Relaxed structures from a DFT study of an adlayer of dmap on Al-terminated θ-CuAl2(001)

They can include metastable forms and reference structures, such as a clean host or a free molecule. Learned potentials proposed many of the starting structures, and made any amorphous part.

A slab (Al64C5Cu24H12NO), relaxed in rev-vdW-DF2 with the first 48 atoms held:
107
Lattice="12.0884 0 0 0 12.0884 0 0 0 27.5" pbc="T T F"
Al 3.979 0.957 6
Al 10.023 0.957 6
Al 0.957 2.065 6
Al 7.001 2.065 6
Al 5.088 3.979 6
Al 11.132 3.979 6
Al 2.065 5.088 6
Al 8.11 5.088 6
Al 3.979 7.001 6
Al 10.023 7.001 6
Al 0.957 8.11 6
Al 7.001 8.11 6
Al 5.088 10.023 6
Al 11.132 10.023 6
Al 2.065 11.132 6
Al 8.11 11.132 6
Cu 0 0 7.218
Cu 6.044 0 7.218
Cu 3.022 3.022 7.218
Cu 9.066 3.022 7.218
Cu 0 6.044 7.218
Cu 6.044 6.044 7.218
Cu 3.022 9.066 7.218
Cu 9.066 9.066 7.218
Al 2.065 0.957 8.435
Al 8.11 0.957 8.435
Al 5.088 2.065 8.435
Al 11.132 2.065 8.435
Al 0.957 3.979 8.435
Al 7.001 3.979 8.435
Al 3.979 5.088 8.435
Al 10.023 5.088 8.435
Al 2.065 7.001 8.435
Al 8.11 7.001 8.435
Al 5.088 8.11 8.435
Al 11.132 8.11 8.435
Al 0.957 10.023 8.435
Al 7.001 10.023 8.435
Al 3.979 11.132 8.435
Al 10.023 11.132 8.435
Cu 0 0 9.653
Cu 6.044 0 9.653
Cu 3.022 3.022 9.653
Cu 9.066 3.022 9.653
Cu 0 6.044 9.653
Cu 6.044 6.044 9.653
Cu 3.022 9.066 9.653
Cu 9.066 9.066 9.653
Al 3.969 0.943 10.81
Al 10 0.95 10.811
Al 0.922 2.095 10.786
Al 7 2.066 10.823
Al 5.1 3.963 10.812
Al 11.089 4.018 10.848
Al 2.084 5.123 10.799
Al 8.134 5.082 10.805
Al 3.981 6.995 10.823
Al 10.029 6.975 10.809
Al 0.96 8.112 10.825
Al 6.955 8.155 10.764
Al 5.082 10.029 10.827
Al 11.15 10.011 10.809
Al 2.081 11.143 10.811
Al 8.125 11.139 10.815
Cu 3.039 3.016 12.1
Cu 6.06 6.028 12.132
Cu 9.083 9.05 12.123
Cu 3.039 9.07 12.12
Cu 0.008 12.073 12.102
Cu 6.046 12.075 12.116
Cu 9.082 3.065 12.188
Cu 12.054 6.032 12.186
Al 8.203 6.906 12.877
Al 11.197 2.043 13.041
Al 0.973 3.908 13.005
Al 6.883 3.852 13.044
Al 11.253 8.223 13.047
Al 2.084 0.939 13.087
Al 8.132 0.913 13.102
Al 3.944 5.112 13.102
Al 2.106 6.99 13.114
Al 5.129 8.133 13.11
Al 6.982 9.986 13.098
Al 1.01 10.061 13.15
Al 3.946 11.17 13.109
Al 10.006 11.157 13.106
Al 5.047 2.006 13.153
Al 10.389 4.742 13.574
O 9.108 6.033 14.243
H 7.388 7.742 15.558
C 8.794 6.088 15.652
H 10.32 2.37 15.77
H 8.83 3.334 15.811
H 0.37 3.374 15.827
N 10.644 4.46 15.754
H 0.557 5.151 15.874
H 7.994 5.348 15.85
H 9.081 8.23 15.85
C 8.32 7.466 16.076
C 9.86 3.276 16.188
C 12.039 4.305 16.229
H 10.819 6.504 16.198
C 10.082 5.697 16.351
H 8.115 7.474 17.158
H 9.853 3.21 17.291
H 12.059 4.272 17.333
H 9.926 5.563 17.437

A slab (Al64C5Cu24H12NO), relaxed in rev-vdW-DF2 with the first 48 atoms held:
107
Lattice="12.0884 0 0 0 12.0884 0 0 0 27.5" pbc="T T F"
Al 3.979 0.957 6
Al 10.023 0.957 6
Al 0.957 2.065 6
Al 7.001 2.065 6
Al 5.088 3.979 6
Al 11.132 3.979 6
Al 2.065 5.088 6
Al 8.11 5.088 6
Al 3.979 7.001 6
Al 10.023 7.001 6
Al 0.957 8.11 6
Al 7.001 8.11 6
Al 5.088 10.023 6
Al 11.132 10.023 6
Al 2.065 11.132 6
Al 8.11 11.132 6
Cu 0 0 7.218
Cu 6.044 0 7.218
Cu 3.022 3.022 7.218
Cu 9.066 3.022 7.218
Cu 0 6.044 7.218
Cu 6.044 6.044 7.218
Cu 3.022 9.066 7.218
Cu 9.066 9.066 7.218
Al 2.065 0.957 8.435
Al 8.11 0.957 8.435
Al 5.088 2.065 8.435
Al 11.132 2.065 8.435
Al 0.957 3.979 8.435
Al 7.001 3.979 8.435
Al 3.979 5.088 8.435
Al 10.023 5.088 8.435
Al 2.065 7.001 8.435
Al 8.11 7.001 8.435
Al 5.088 8.11 8.435
Al 11.132 8.11 8.435
Al 0.957 10.023 8.435
Al 7.001 10.023 8.435
Al 3.979 11.132 8.435
Al 10.023 11.132 8.435
Cu 0 0 9.653
Cu 6.044 0 9.653
Cu 3.022 3.022 9.653
Cu 9.066 3.022 9.653
Cu 0 6.044 9.653
Cu 6.044 6.044 9.653
Cu 3.022 9.066 9.653
Cu 9.066 9.066 9.653
Al 3.949 0.922 10.786
Al 10.021 0.96 10.825
Al 0.922 2.084 10.8
Al 6.99 2.081 10.811
Al 5.101 3.969 10.81
Al 11.137 3.98 10.823
Al 2.081 5.1 10.812
Al 8.104 5.082 10.827
Al 3.978 7 10.823
Al 9.977 6.955 10.765
Al 0.962 8.135 10.805
Al 6.994 8.125 10.815
Al 5.095 10 10.81
Al 11.157 10.029 10.809
Al 2.026 11.089 10.848
Al 8.122 11.151 10.809
Cu 6.06 0.008 12.101
Cu 3.028 3.038 12.101
Cu 9.063 3.039 12.12
Cu 6.058 6.046 12.115
Cu 0.016 6.06 12.132
Cu 9.083 9.083 12.123
Cu 2.98 9.082 12.187
Cu 0.013 12.053 12.187
Al 11.227 8.203 12.877
Al 2.136 0.973 13.006
Al 2.192 6.883 13.044
Al 4.002 11.197 13.041
Al 9.909 11.253 13.047
Al 5.106 2.084 13.086
Al 11.143 2.105 13.114
Al 0.932 3.944 13.102
Al 6.963 3.946 13.109
Al 10 5.129 13.11
Al 8.146 6.983 13.098
Al 5.132 8.132 13.101
Al 6.976 10.006 13.106
Al 8.071 1.011 13.15
Al 4.037 5.047 13.153
Al 1.304 10.387 13.575
O 0.01 9.11 14.244
H 10.365 7.413 15.56
C 12.035 8.8 15.654
H 2.704 0.345 15.829
H 2.698 8.805 15.801
H 9.896 9.113 15.845
H 3.68 10.282 15.764
N 1.595 10.633 15.754
H 0.929 0.554 15.885
H 0.677 7.992 15.856
C 10.651 8.344 16.076
C 2.769 9.832 16.182
H 11.641 10.831 16.196
C 1.769 12.024 16.234
C 0.351 10.085 16.351
H 10.637 8.143 17.158
H 2.837 9.819 17.285
H 1.806 12.039 17.338
H 0.484 9.929 17.437

A slab (Al64C5Cu24H12NO), relaxed in rev-vdW-DF2 with the first 48 atoms held:
107
Lattice="12.0884 0 0 0 12.0884 0 0 0 27.5" pbc="T T F"
Al 3.979 0.957 6
Al 10.023 0.957 6
Al 0.957 2.065 6
Al 7.001 2.065 6
Al 5.088 3.979 6
Al 11.132 3.979 6
Al 2.065 5.088 6
Al 8.11 5.088 6
Al 3.979 7.001 6
Al 10.023 7.001 6
Al 0.957 8.11 6
Al 7.001 8.11 6
Al 5.088 10.023 6
Al 11.132 10.023 6
Al 2.065 11.132 6
Al 8.11 11.132 6
Cu 0 0 7.218
Cu 6.044 0 7.218
Cu 3.022 3.022 7.218
Cu 9.066 3.022 7.218
Cu 0 6.044 7.218
Cu 6.044 6.044 7.218
Cu 3.022 9.066 7.218
Cu 9.066 9.066 7.218
Al 2.065 0.957 8.435
Al 8.11 0.957 8.435
Al 5.088 2.065 8.435
Al 11.132 2.065 8.435
Al 0.957 3.979 8.435
Al 7.001 3.979 8.435
Al 3.979 5.088 8.435
Al 10.023 5.088 8.435
Al 2.065 7.001 8.435
Al 8.11 7.001 8.435
Al 5.088 8.11 8.435
Al 11.132 8.11 8.435
Al 0.957 10.023 8.435
Al 7.001 10.023 8.435
Al 3.979 11.132 8.435
Al 10.023 11.132 8.435
Cu 0 0 9.653
Cu 6.044 0 9.653
Cu 3.022 3.022 9.653
Cu 9.066 3.022 9.653
Cu 0 6.044 9.653
Cu 6.044 6.044 9.653
Cu 3.022 9.066 9.653
Cu 9.066 9.066 9.653
Al 3.968 0.935 10.807
Al 0.931 2.061 10.8
Al 6.985 2.097 10.802
Al 5.091 3.971 10.818
Al 11.124 3.954 10.806
Al 2.112 5.136 10.758
Al 8.101 5.091 10.822
Al 3.982 7.009 10.83
Al 10.003 6.991 10.808
Al 0.941 8.114 10.822
Al 6.986 8.121 10.809
Al 5.096 10.008 10.812
Al 11.155 10.02 10.814
Al 2.066 11.13 10.824
Al 8.149 11.16 10.788
Al 10.065 0.997 10.851
Cu 3.019 3.001 12.117
Cu 6.021 6.048 12.118
Cu 12.064 6.019 12.134
Cu 3.014 9.048 12.123
Cu 9.061 9.057 12.101
Cu 6.029 12.079 12.102
Cu 12.077 0.054 12.188
Cu 9.095 3.011 12.188
Al 0.883 3.874 12.864
Al 2.187 0.84 13.042
Al 8.104 0.872 13
Al 9.869 5.22 13.027
Al 5.12 2.083 13.104
Al 6.954 3.968 13.114
Al 3.936 5.101 13.108
Al 2.077 6.95 13.111
Al 11.153 8.143 13.101
Al 5.12 8.15 13.108
Al 0.934 9.993 13.11
Al 6.986 10.005 13.087
Al 9.983 11.1 13.072
Al 8.033 7.062 13.162
Al 4.016 11.074 13.153
Al 10.776 1.736 13.569
O 0.009 2.988 14.243
H 11.719 4.674 15.389
C 11.959 3.603 15.547
N 10.494 1.572 15.721
H 0.406 0.836 15.789
H 8.389 1.82 15.828
H 1.971 4.057 15.772
H 8.956 0.127 15.874
H 9.837 3.536 15.937
H 11.226 11.691 15.926
C 11.514 0.619 16.229
C 9.165 1.147 16.22
C 10.735 2.957 16.207
C 1.179 3.524 16.321
H 1.514 2.491 16.484
H 11.575 0.674 17.33
H 9.152 1.177 17.325
H 10.832 2.961 17.308
H 1.06 4.016 17.299

A slab (Al64C5Cu24H12NO), relaxed in rev-vdW-DF2 with the first 48 atoms held:
107
Lattice="12.0884 0 0 0 12.0884 0 0 0 27.5" pbc="T T F"
Al 3.979 0.957 6
Al 10.023 0.957 6
Al 0.957 2.065 6
Al 7.001 2.065 6
Al 5.088 3.979 6
Al 11.132 3.979 6
Al 2.065 5.088 6
Al 8.11 5.088 6
Al 3.979 7.001 6
Al 10.023 7.001 6
Al 0.957 8.11 6
Al 7.001 8.11 6
Al 5.088 10.023 6
Al 11.132 10.023 6
Al 2.065 11.132 6
Al 8.11 11.132 6
Cu 0 0 7.218
Cu 6.044 0 7.218
Cu 3.022 3.022 7.218
Cu 9.066 3.022 7.218
Cu 0 6.044 7.218
Cu 6.044 6.044 7.218
Cu 3.022 9.066 7.218
Cu 9.066 9.066 7.218
Al 2.065 0.957 8.435
Al 8.11 0.957 8.435
Al 5.088 2.065 8.435
Al 11.132 2.065 8.435
Al 0.957 3.979 8.435
Al 7.001 3.979 8.435
Al 3.979 5.088 8.435
Al 10.023 5.088 8.435
Al 2.065 7.001 8.435
Al 8.11 7.001 8.435
Al 5.088 8.11 8.435
Al 11.132 8.11 8.435
Al 0.957 10.023 8.435
Al 7.001 10.023 8.435
Al 3.979 11.132 8.435
Al 10.023 11.132 8.435
Cu 0 0 9.653
Cu 6.044 0 9.653
Cu 3.022 3.022 9.653
Cu 9.066 3.022 9.653
Cu 0 6.044 9.653
Cu 6.044 6.044 9.653
Cu 3.022 9.066 9.653
Cu 9.066 9.066 9.653
Al 3.958 0.946 10.807
Al 10.03 0.96 10.83
Al 0.942 2.073 10.812
Al 6.992 2.069 10.818
Al 5.118 3.964 10.803
Al 11.143 3.963 10.808
Al 2.095 5.127 10.788
Al 8.113 5.079 10.821
Al 10.013 6.98 10.807
Al 0.952 8.133 10.812
Al 6.976 8.102 10.806
Al 5.083 9.997 10.801
Al 11.136 10.008 10.822
Al 2.064 11.133 10.824
Al 8.157 11.178 10.759
Al 4.019 7.044 10.851
Cu 3.013 3.008 12.103
Cu 9.069 2.999 12.118
Cu 12.078 6.039 12.1
Cu 9.041 9.042 12.134
Cu 6.024 12.084 12.117
Cu 12.069 12.081 12.123
Cu 6.032 6.075 12.189
Cu 3.075 9.056 12.187
Al 6.896 9.948 12.866
Al 3.895 5.083 13.003
Al 8.244 6.845 13.025
Al 3.862 11.254 13.042
Al 8.123 0.914 13.108
Al 5.105 2.098 13.104
Al 11.171 2.098 13.108
Al 6.989 3.933 13.114
Al 0.937 3.963 13.086
Al 2.032 6.961 13.07
Al 11.164 8.129 13.101
Al 0.924 10 13.109
Al 9.972 11.143 13.111
Al 2.007 0.994 13.153
Al 10.086 5.008 13.163
Al 4.751 7.758 13.569
O 6.014 9.068 14.245
H 7.701 8.636 15.372
C 6.639 8.906 15.541
N 4.574 7.492 15.72
H 4.764 5.383 15.847
H 3.898 9.514 15.777
H 7.153 10.993 15.77
H 3.087 5.995 15.88
H 6.519 6.786 15.941
H 2.625 8.284 15.911
C 4.11 6.18 16.23
C 5.964 7.7 16.206
C 3.648 8.542 16.218
C 6.605 10.213 16.322
H 5.584 10.575 16.499
H 4.135 6.176 17.334
H 5.968 7.802 17.307
H 3.699 8.606 17.32
H 7.106 10.076 17.293

A slab (Al64C5Cu24H12NO), relaxed in rev-vdW-DF2 with the first 48 atoms held:
107
Lattice="12.0884 0 0 0 12.0884 0 0 0 27.5" pbc="T T F"
Al 3.979 0.957 6
Al 10.023 0.957 6
Al 0.957 2.065 6
Al 7.001 2.065 6
Al 5.088 3.979 6
Al 11.132 3.979 6
Al 2.065 5.088 6
Al 8.11 5.088 6
Al 3.979 7.001 6
Al 10.023 7.001 6
Al 0.957 8.11 6
Al 7.001 8.11 6
Al 5.088 10.023 6
Al 11.132 10.023 6
Al 2.065 11.132 6
Al 8.11 11.132 6
Cu 0 0 7.218
Cu 6.044 0 7.218
Cu 3.022 3.022 7.218
Cu 9.066 3.022 7.218
Cu 0 6.044 7.218
Cu 6.044 6.044 7.218
Cu 3.022 9.066 7.218
Cu 9.066 9.066 7.218
Al 2.065 0.957 8.435
Al 8.11 0.957 8.435
Al 5.088 2.065 8.435
Al 11.132 2.065 8.435
Al 0.957 3.979 8.435
Al 7.001 3.979 8.435
Al 3.979 5.088 8.435
Al 10.023 5.088 8.435
Al 2.065 7.001 8.435
Al 8.11 7.001 8.435
Al 5.088 8.11 8.435
Al 11.132 8.11 8.435
Al 0.957 10.023 8.435
Al 7.001 10.023 8.435
Al 3.979 11.132 8.435
Al 10.023 11.132 8.435
Cu 0 0 9.653
Cu 6.044 0 9.653
Cu 3.022 3.022 9.653
Cu 9.066 3.022 9.653
Cu 0 6.044 9.653
Cu 6.044 6.044 9.653
Cu 3.022 9.066 9.653
Cu 9.066 9.066 9.653
Al 9.978 0.913 10.741
Al 2.107 5.129 10.739
Al 3.985 0.931 10.803
Al 0.934 2.095 10.84
Al 7.001 2.076 10.829
Al 5.102 3.959 10.813
Al 8.128 5.101 10.812
Al 3.99 7.002 10.829
Al 10.01 6.986 10.802
Al 0.94 8.109 10.831
Al 6.997 8.112 10.827
Al 5.103 10.004 10.806
Al 11.149 10.009 10.813
Al 2.088 11.122 10.808
Al 8.107 11.123 10.828
Al 11.118 3.996 10.887
Cu 3.033 2.989 12.117
Cu 6.044 6.048 12.125
Cu 3.018 9.04 12.121
Cu 9.059 9.082 12.114
Cu 0.036 12.08 12.118
Cu 6.065 12.084 12.116
Cu 9.077 3.055 12.162
Cu 12.042 6.031 12.162
Al 2.219 0.806 13.013
Al 11.103 1.999 12.987
Al 1.073 4.063 13.037
Al 8.205 6.934 13.035
Al 8.155 0.927 13.105
Al 5.115 2.057 13.12
Al 6.936 3.939 13.071
Al 3.959 5.085 13.105
Al 2.092 6.945 13.098
Al 5.116 8.138 13.113
Al 11.133 8.154 13.088
Al 0.935 9.976 13.111
Al 6.968 9.992 13.112
Al 10.025 11.163 13.102
Al 4.054 11.052 13.161
Al 10.012 5.07 13.341
O 0.047 3.006 14.223
N 10.194 4.788 15.59
H 12.071 5.801 15.639
H 9.926 2.708 15.679
C 12.049 3.042 15.666
H 8.161 4.21 15.785
H 8.449 5.971 15.812
H 10.643 6.833 15.838
H 11.691 0.911 15.909
H 1.322 1.381 15.931
H 0.698 3.787 16.01
C 10.642 3.453 16.069
C 8.835 5 16.148
C 11.078 5.86 16.104
C 0.313 1.682 16.25
H 10.578 3.436 17.175
H 11.17 5.791 17.204
H 0.293 1.717 17.35
H 8.872 4.973 17.252

A slab (Al64C10Cu24H24N2O2), relaxed in rev-vdW-DF2 with the first 48 atoms held:
126
Lattice="12.0884 0 0 0 12.0884 0 0 0 27.5" pbc="T T F"
Al 3.979 0.957 6
Al 10.023 0.957 6
Al 0.957 2.065 6
Al 7.001 2.065 6
Al 5.088 3.979 6
Al 11.132 3.979 6
Al 2.065 5.088 6
Al 8.11 5.088 6
Al 3.979 7.001 6
Al 10.023 7.001 6
Al 0.957 8.11 6
Al 7.001 8.11 6
Al 5.088 10.023 6
Al 11.132 10.023 6
Al 2.065 11.132 6
Al 8.11 11.132 6
Cu 0 0 7.218
Cu 6.044 0 7.218
Cu 3.022 3.022 7.218
Cu 9.066 3.022 7.218
Cu 0 6.044 7.218
Cu 6.044 6.044 7.218
Cu 3.022 9.066 7.218
Cu 9.066 9.066 7.218
Al 2.065 0.957 8.435
Al 8.11 0.957 8.435
Al 5.088 2.065 8.435
Al 11.132 2.065 8.435
Al 0.957 3.979 8.435
Al 7.001 3.979 8.435
Al 3.979 5.088 8.435
Al 10.023 5.088 8.435
Al 2.065 7.001 8.435
Al 8.11 7.001 8.435
Al 5.088 8.11 8.435
Al 11.132 8.11 8.435
Al 0.957 10.023 8.435
Al 7.001 10.023 8.435
Al 3.979 11.132 8.435
Al 10.023 11.132 8.435
Cu 0 0 9.653
Cu 6.044 0 9.653
Cu 3.022 3.022 9.653
Cu 9.066 3.022 9.653
Cu 0 6.044 9.653
Cu 6.044 6.044 9.653
Cu 3.022 9.066 9.653
Cu 9.066 9.066 9.653
Al 5.15 3.909 10.729
Al 11.194 9.955 10.731
Al 3.977 0.945 10.816
Al 9.991 0.963 10.8
Al 7.054 2.012 10.849
Al 0.939 2.086 10.809
Al 11.122 3.995 10.834
Al 2.063 5.119 10.79
Al 8.141 5.114 10.797
Al 3.945 7.006 10.798
Al 10.021 6.99 10.815
Al 1.009 8.057 10.849
Al 6.982 8.131 10.806
Al 5.075 10.041 10.834
Al 2.096 11.156 10.799
Al 8.108 11.165 10.79
Cu 12.062 0.037 12.106
Cu 2.991 3.041 12.111
Cu 6.018 6.083 12.102
Cu 9.034 9.088 12.109
Cu 6.093 0.039 12.185
Cu 9.039 3.005 12.172
Cu 0.047 6.081 12.182
Cu 2.993 9.044 12.175
Al 3.896 5.165 12.851
Al 9.938 11.21 12.854
Al 5.067 2.144 13.039
Al 6.91 4.009 12.987
Al 11.108 8.188 13.036
Al 0.868 10.05 12.992
Al 2.084 0.934 13.109
Al 11.158 2.13 13.074
Al 0.886 3.935 13.058
Al 9.999 5.133 13.112
Al 8.12 6.987 13.111
Al 5.115 8.173 13.071
Al 6.928 9.978 13.054
Al 3.962 11.167 13.121
Al 7.797 1.331 13.545
Al 1.746 7.364 13.546
O 9.055 0.017 14.235
O 3.025 6.067 14.234
H 4.526 4.173 15.52
H 10.425 10.115 15.519
C 2.998 5.699 15.625
C 8.988 11.724 15.621
H 8.139 11.021 15.745
H 5.469 1.6 15.783
N 7.581 1.648 15.763
H 8.547 3.533 15.808
H 6.765 3.595 15.773
H 2.191 4.951 15.77
H 0.236 5.925 15.848
H 11.478 7.479 15.756
N 1.496 7.644 15.759
H 0.573 9.54 15.784
H 2.356 9.579 15.844
H 6.231 0.002 15.889
H 5.147 5.807 15.897
H 11.136 11.706 15.923
C 4.319 5.102 16.076
C 10.266 11.048 16.083
C 6.309 1.045 16.225
H 9.623 1.575 16.241
C 7.629 3.063 16.19
C 0.255 6.965 16.2
H 3.539 7.671 16.233
C 1.461 9.052 16.206
C 8.733 0.934 16.361
C 2.682 6.988 16.358
H 4.278 4.857 17.149
H 10.195 10.795 17.153
H 6.245 1.091 17.329
H 7.607 3.128 17.295
H 0.177 6.991 17.303
H 1.42 9.098 17.311
H 8.562 0.762 17.441
H 2.522 6.813 17.439

A slab (Al64C10Cu24H24N2O2), relaxed in rev-vdW-DF2 with the first 48 atoms held:
126
Lattice="12.0884 0 0 0 12.0884 0 0 0 27.5" pbc="T T F"
Al 3.979 0.957 6
Al 10.023 0.957 6
Al 0.957 2.065 6
Al 7.001 2.065 6
Al 5.088 3.979 6
Al 11.132 3.979 6
Al 2.065 5.088 6
Al 8.11 5.088 6
Al 3.979 7.001 6
Al 10.023 7.001 6
Al 0.957 8.11 6
Al 7.001 8.11 6
Al 5.088 10.023 6
Al 11.132 10.023 6
Al 2.065 11.132 6
Al 8.11 11.132 6
Cu 0 0 7.218
Cu 6.044 0 7.218
Cu 3.022 3.022 7.218
Cu 9.066 3.022 7.218
Cu 0 6.044 7.218
Cu 6.044 6.044 7.218
Cu 3.022 9.066 7.218
Cu 9.066 9.066 7.218
Al 2.065 0.957 8.435
Al 8.11 0.957 8.435
Al 5.088 2.065 8.435
Al 11.132 2.065 8.435
Al 0.957 3.979 8.435
Al 7.001 3.979 8.435
Al 3.979 5.088 8.435
Al 10.023 5.088 8.435
Al 2.065 7.001 8.435
Al 8.11 7.001 8.435
Al 5.088 8.11 8.435
Al 11.132 8.11 8.435
Al 0.957 10.023 8.435
Al 7.001 10.023 8.435
Al 3.979 11.132 8.435
Al 10.023 11.132 8.435
Cu 0 0 9.653
Cu 6.044 0 9.653
Cu 3.022 3.022 9.653
Cu 9.066 3.022 9.653
Cu 0 6.044 9.653
Cu 6.044 6.044 9.653
Cu 3.022 9.066 9.653
Cu 9.066 9.066 9.653
Al 0.886 2.128 10.73
Al 6.939 8.18 10.732
Al 3.984 0.925 10.793
Al 10.002 0.946 10.812
Al 7.016 2.051 10.836
Al 5.109 3.958 10.809
Al 11.078 4.03 10.849
Al 2.083 5.111 10.802
Al 8.142 5.082 10.792
Al 3.957 6.986 10.803
Al 10.027 6.968 10.796
Al 0.97 8.097 10.835
Al 11.15 10.005 10.805
Al 5.037 10.077 10.85
Al 2.098 11.128 10.796
Al 8.12 11.152 10.812
Cu 3.058 2.999 12.108
Cu 6.068 6.01 12.109
Cu 9.097 9.044 12.104
Cu 0.021 12.057 12.104
Cu 9.102 3.065 12.184
Cu 12.063 6.015 12.173
Cu 3.052 9.095 12.174
Cu 6.003 12.054 12.183
Al 2.149 0.876 12.848
Al 8.194 6.915 12.85
Al 11.203 2.035 13.038
Al 0.979 3.883 12.992
Al 5.182 8.09 12.995
Al 7.032 9.952 13.04
Al 8.142 0.925 13.114
Al 5.156 2.102 13.065
Al 6.964 3.911 13.065
Al 3.959 5.108 13.105
Al 2.095 6.974 13.124
Al 11.197 8.145 13.064
Al 0.92 9.958 13.064
Al 10.01 11.145 13.114
Al 10.393 4.767 13.549
Al 4.3 10.768 13.549
O 9.1 6.049 14.234
O 3.014 12.06 14.234
H 1.325 1.694 15.472
H 7.361 7.717 15.474
C 2.957 0.286 15.636
C 8.786 6.101 15.637
H 0.812 0.031 15.85
H 3.715 1.069 15.844
H 10.496 2.455 15.797
H 0.496 3.601 15.793
N 10.704 4.557 15.761
H 8.011 5.335 15.843
H 0.566 5.381 15.821
H 3.712 8.511 15.831
H 5.492 8.6 15.801
N 4.517 10.469 15.761
H 6.617 10.697 15.793
H 5.721 0.137 15.867
H 8.959 3.337 15.876
H 9.018 8.248 15.853
C 1.585 0.791 16.046
C 8.267 7.467 16.048
C 10.001 3.338 16.226
C 0.025 4.503 16.202
H 10.785 6.607 16.181
C 4.585 9.062 16.208
H 2.468 10.371 16.183
C 5.73 11.186 16.221
C 10.085 5.769 16.343
C 3.3 11.078 16.343
H 1.58 1.048 17.117
H 8.009 7.468 17.119
H 10.027 3.281 17.33
H 0.077 4.481 17.307
H 4.609 9.015 17.314
H 5.789 11.165 17.326
H 9.933 5.64 17.432
H 3.428 11.233 17.432

A slab (Al64C10Cu24H24N2O2), relaxed in rev-vdW-DF2 with the first 48 atoms held:
126
Lattice="12.0884 0 0 0 12.0884 0 0 0 27.5" pbc="T T F"
Al 3.979 0.957 6
Al 10.023 0.957 6
Al 0.957 2.065 6
Al 7.001 2.065 6
Al 5.088 3.979 6
Al 11.132 3.979 6
Al 2.065 5.088 6
Al 8.11 5.088 6
Al 3.979 7.001 6
Al 10.023 7.001 6
Al 0.957 8.11 6
Al 7.001 8.11 6
Al 5.088 10.023 6
Al 11.132 10.023 6
Al 2.065 11.132 6
Al 8.11 11.132 6
Cu 0 0 7.218
Cu 6.044 0 7.218
Cu 3.022 3.022 7.218
Cu 9.066 3.022 7.218
Cu 0 6.044 7.218
Cu 6.044 6.044 7.218
Cu 3.022 9.066 7.218
Cu 9.066 9.066 7.218
Al 2.065 0.957 8.435
Al 8.11 0.957 8.435
Al 5.088 2.065 8.435
Al 11.132 2.065 8.435
Al 0.957 3.979 8.435
Al 7.001 3.979 8.435
Al 3.979 5.088 8.435
Al 10.023 5.088 8.435
Al 2.065 7.001 8.435
Al 8.11 7.001 8.435
Al 5.088 8.11 8.435
Al 11.132 8.11 8.435
Al 0.957 10.023 8.435
Al 7.001 10.023 8.435
Al 3.979 11.132 8.435
Al 10.023 11.132 8.435
Cu 0 0 9.653
Cu 6.044 0 9.653
Cu 3.022 3.022 9.653
Cu 9.066 3.022 9.653
Cu 0 6.044 9.653
Cu 6.044 6.044 9.653
Cu 3.022 9.066 9.653
Cu 9.066 9.066 9.653
Al 0.885 2.128 10.727
Al 6.94 8.179 10.735
Al 3.983 0.925 10.794
Al 10 0.945 10.81
Al 7.015 2.051 10.836
Al 5.109 3.959 10.809
Al 11.077 4.03 10.849
Al 2.083 5.112 10.802
Al 8.142 5.082 10.791
Al 3.958 6.987 10.804
Al 10.028 6.968 10.796
Al 0.971 8.096 10.835
Al 11.149 10.003 10.805
Al 2.098 11.129 10.797
Al 8.118 11.15 10.813
Al 5.038 10.077 10.85
Cu 3.059 3.001 12.107
Cu 6.069 6.012 12.11
Cu 9.096 9.042 12.105
Cu 0.019 12.056 12.102
Cu 9.101 3.063 12.183
Cu 12.065 6.014 12.173
Cu 3.053 9.098 12.175
Cu 6.002 12.055 12.183
Al 2.143 0.881 12.848
Al 8.197 6.91 12.851
Al 11.202 2.034 13.034
Al 0.979 3.881 12.99
Al 5.18 8.093 12.998
Al 7.033 9.954 13.044
Al 8.142 0.924 13.113
Al 5.154 2.102 13.066
Al 6.963 3.911 13.064
Al 3.959 5.111 13.105
Al 2.095 6.978 13.125
Al 11.197 8.144 13.065
Al 0.918 9.957 13.061
Al 10.008 11.143 13.114
Al 10.398 4.762 13.548
Al 4.297 10.777 13.55
O 9.102 6.039 14.234
O 3.002 12.064 14.234
H 1.24 1.634 15.471
H 7.343 7.68 15.475
C 2.915 0.273 15.638
C 8.784 6.079 15.636
H 10.525 2.448 15.793
H 0.517 3.613 15.786
N 10.714 4.552 15.758
H 8.017 5.304 15.837
H 0.568 5.394 15.812
H 3.776 8.513 15.847
H 5.552 8.657 15.816
N 4.521 10.493 15.762
H 6.614 10.781 15.795
H 0.775 12.04 15.822
H 5.675 0.196 15.852
H 3.646 1.076 15.864
H 8.981 3.317 15.881
H 8.992 8.228 15.863
C 1.523 0.732 16.036
C 8.249 7.437 16.052
C 10.024 3.326 16.225
C 0.038 4.511 16.195
H 10.778 6.602 16.183
C 4.632 9.093 16.221
H 2.473 10.342 16.169
C 5.712 11.249 16.217
C 10.085 5.758 16.343
C 3.286 11.069 16.339
H 1.497 0.975 17.11
H 7.987 7.432 17.122
H 10.056 3.268 17.33
H 0.093 4.489 17.3
H 4.656 9.055 17.326
H 5.77 11.242 17.321
H 9.933 5.625 17.432
H 3.403 11.221 17.429
